Relaxed crystal structures

BaCo2O4 (Cmc21), relaxed in r2SCAN:
{"group": "Cmc2_1", "cell": {"a": 8.425, "b": 19.021, "c": 5.241}, "sites": [["Ba", "4a", 0, 0.1315, 0.25], ["Ba", "4a", 0, 0.6171, 0.2054], ["Co", "8b", 0.281, 0.0444, 0.7121], ["Co", "8b", 0.2931, 0.2108, 0.73], ["O", "8b", 0.2259, 0.037, 0.3698], ["O", "8b", 0.2076, 0.1272, 0.8405], ["O", "8b", 0.2816, 0.2086, 0.3784], ["O", "4a", 0, 0.4455, 0.2254], ["O", "4a", 0, 0.28, 0.3277]]}

BaFe4O7 (P63/m), relaxed in r2SCAN:
{"group": "P6_3/m", "cell": {"a": 5.133, "c": 13.797}, "sites": [["Ba", "2c", "1/3", "2/3", 0.25], ["Fe", "4f", "1/3", "2/3", -0.0098], ["Fe", "4e", 0, 0, 0.1161], ["O", "2a", 0, 0, 0.25], ["O", "12i", 0.3454, -0.0087, 0.0818]]}

BaFe4O7 (Pmmn), relaxed in r2SCAN:
{"group": "Pmmn", "origin": 2, "cell": {"a": 3.971, "b": 13.931, "c": 5.702}, "sites": [["Ba", "2a", 0.25, 0.25, 0.1255], ["Fe", "4e", 0.25, 0.5131, 0.8109], ["Fe", "4e", 0.25, 0.6334, 0.3574], ["O", "2b", 0.25, 0.75, 0.202], ["O", "4e", 0.25, 0.1112, 0.676], ["O", "4e", 0.25, 0.5124, 0.1537], ["O", "4e", 0.25, 0.6352, 0.6863]]}

Ba2Fe3O7 (R3m), relaxed in r2SCAN:
{"group": "R3m", "cell": {"a": 13.503, "c": 8.373}, "sites": [["Ba", "3a", 0, 0, 0.317], ["Ba", "9b", 0.1125, -0.1125, 0.8733], ["Fe", "18c", 0.004, 0.7443, 0.4663], ["O", "9b", 0.104, -0.104, 0.4242], ["O", "9b", 0.197, -0.197, 0.0861], ["O", "18c", 0.6797, 0.7098, 0.671], ["O", "3a", 0, 0, 0.008], ["O", "3a", 0, 0, 0.8299]]}

Ba2Fe3O7 (R3m), relaxed in HSE06:
{"group": "R3m", "cell": {"a": 13.597, "c": 8.447}, "sites": [["Ba", "3a", 0, 0, 0.317], ["Ba", "9b", 0.1114, -0.1114, 0.8682], ["Fe", "18c", 0.0018, 0.7467, 0.4721], ["O", "9b", 0.0993, -0.0993, 0.4444], ["O", "9b", 0.1944, -0.1944, 0.0771], ["O", "18c", 0.6932, 0.7111, 0.6794], ["O", "3a", 0, 0, 0.0123], ["O", "3a", 0, 0, 0.8387]]}

BaFe2O4 (R-3m), relaxed in r2SCAN:
{"group": "R-3m", "cell": {"a": 14.29, "c": 8.566}, "sites": [["Ba", "9d", 0.5, 0, 0.5], ["Fe", "18g", 0.2504, 0, 0.5], ["O", "18f", 0.3296, 0, 0], ["O", "18h", 0.1223, 0.8777, 0.5432]]}

BaFe2O4 (P63), relaxed in r2SCAN:
{"group": "P6_3", "cell": {"a": 10.795, "c": 8.835}, "sites": [["Ba", "2a", 0, 0, 0.25], ["Ba", "6c", 0.5055, 0.0174, 0.2653], ["Fe", "6c", 0.1529, 0.3298, 0.073], ["Fe", "6c", 0.1514, 0.3252, 0.4632], ["Fe", "2b", "1/3", "2/3", 0.9637], ["Fe", "2b", "1/3", "2/3", 0.5396], ["O", "6c", 0.1659, -0.0055, 0.9816], ["O", "6c", 0.6838, 0.0017, 0.0748], ["O", "6c", 0.4966, 0.1719, 0.9838], ["O", "6c", 0.1679, 0.5019, 0.0158], ["O", "6c", 0.0835, 0.3066, 0.2681], ["O", "2b", "1/3", "2/3", 0.7517]]}

Ba2Fe3O7 (I-4), relaxed in r2SCAN:
{"group": "I-4", "cell": {"a": 9.718, "c": 9.74}, "sites": [["Ba", "8g", 0.177, 0.1722, 0.1765], ["Fe", "2c", 0, 0.5, 0.25], ["Fe", "2d", 0, 0.5, 0.75], ["Fe", "8g", 0.2499, 0.4976, 0.0004], ["O", "8g", 0.1534, 0.1564, 0.4444], ["O", "8g", 0.448, 0.1557, 0.1551], ["O", "8g", 0.1515, 0.4409, 0.1521], ["O", "4e", 0, 0, 0.0763]]}

Ba2Fe3O7 (Cmc21), relaxed in r2SCAN:
{"group": "Cmc2_1", "cell": {"a": 13.505, "b": 23.425, "c": 5.799}, "sites": [["Ba", "4a", 0, 0.1257, 0], ["Ba", "4a", 0, 0.3339, 0.3293], ["Ba", "8b", 0.1793, 0.0592, 0.5149], ["Fe", "8b", 0.1301, 0.2032, 0.4342], ["Fe", "8b", 0.1316, 0.4634, 0.4355], ["Fe", "8b", 0.2404, 0.1652, 0.9364], ["O", "4a", 0, 0.2114, 0.3387], ["O", "4a", 0, 0.4462, 0.4412], ["O", "8b", 0.0552, 0.027, 0.8386], ["O", "8b", 0.1382, 0.1655, 0.7164], ["O", "8b", 0.1679, 0.2778, 0.4384], ["O", "8b", 0.1789, 0.1504, 0.2188], ["O", "8b", 0.1826, 0.3947, 0.3325], ["O", "8b", 0.1861, 0.4864, 0.7167]]}

Ba2Fe3O7 (P-421m), relaxed in r2SCAN:
{"group": "P-42_1m", "cell": {"a": 8.334, "c": 5.589}, "sites": [["Ba", "4e", 0.1665, 0.6665, 0.4887], ["Fe", "2a", 0, 0, 0], ["Fe", "4e", 0.3628, 0.8628, 0.037], ["O", "2c", 0, 0.5, 0.8128], ["O", "4e", 0.3612, 0.8612, 0.7195], ["O", "8f", 0.0728, 0.1746, 0.8211]]}
